Relaxed structures from a DFT study of these cases:
- bulk tetragonal (P4mm) BaTiO3; stress-free
- bulk fcc Ir; stress-free
- a shorted capacitor of tetragonal (P4mm) BaTiO3 (001) between Ir(001) electrodes; 17 cation planes thick, ending in TiO2, fcc Ir strained to fit the film, abrupt single-domain model

They can include metastable forms, forms that only their symmetry keeps from distorting, and reference structures, such as a clean host or a free molecule. Many lattices were held, and may come from another functional. Learned potentials proposed many of the starting structures, and made any amorphous part.

A periodic stack of film and electrode (8 Ba, 10 Ir, 26 O and 9 Ti atoms), relaxed in r2SCAN+rVV10 with its third lattice vector free:
53
Lattice="3.9652 0 0 0 3.9652 0 0 0 43.6391" pbc="T T T"
Ba 0 0 0.027
O 1.983 0 1.973
O 0 1.983 1.973
Ti 1.983 1.983 2.06
O 1.983 1.983 3.949
Ba 0 0 4.029
O 1.983 0 6.004
O 0 1.983 6.004
Ti 1.983 1.983 6.098
O 1.983 1.983 7.981
Ba 0 0 8.055
O 1.983 0 10.032
O 0 1.983 10.032
Ti 1.983 1.983 10.126
O 1.983 1.983 12.007
Ba 0 0 12.08
O 1.983 0 14.056
O 0 1.983 14.056
Ti 1.983 1.983 14.149
O 1.983 1.983 16.031
Ba 0 0 16.103
O 1.983 0 18.077
O 0 1.983 18.077
Ti 1.983 1.983 18.169
Ba 0 0 20.124
O 1.983 1.983 20.053
O 1.983 0 22.098
O 0 1.983 22.098
Ti 1.983 1.983 22.184
Ba 0 0 24.138
O 1.983 1.983 24.077
O 1.983 0 26.117
O 0 1.983 26.117
Ti 1.983 1.983 26.189
Ba 0 0 28.131
O 1.983 1.983 28.1
O 1.983 0 30.071
O 0 1.983 30.071
Ti 1.983 1.983 30.175
Ir 1.983 0 32.124
Ir 0 1.983 32.124
Ir 0 0 33.958
Ir 1.983 1.983 34.003
Ir 1.983 0 35.862
Ir 0 1.983 35.862
Ir 1.983 1.983 37.729
Ir 0 0 37.779
Ir 1.983 0 39.591
Ir 0 1.983 39.591
O 1.983 0 41.634
O 0 1.983 41.634
Ti 1.983 1.983 41.639
O 1.983 1.983 43.566
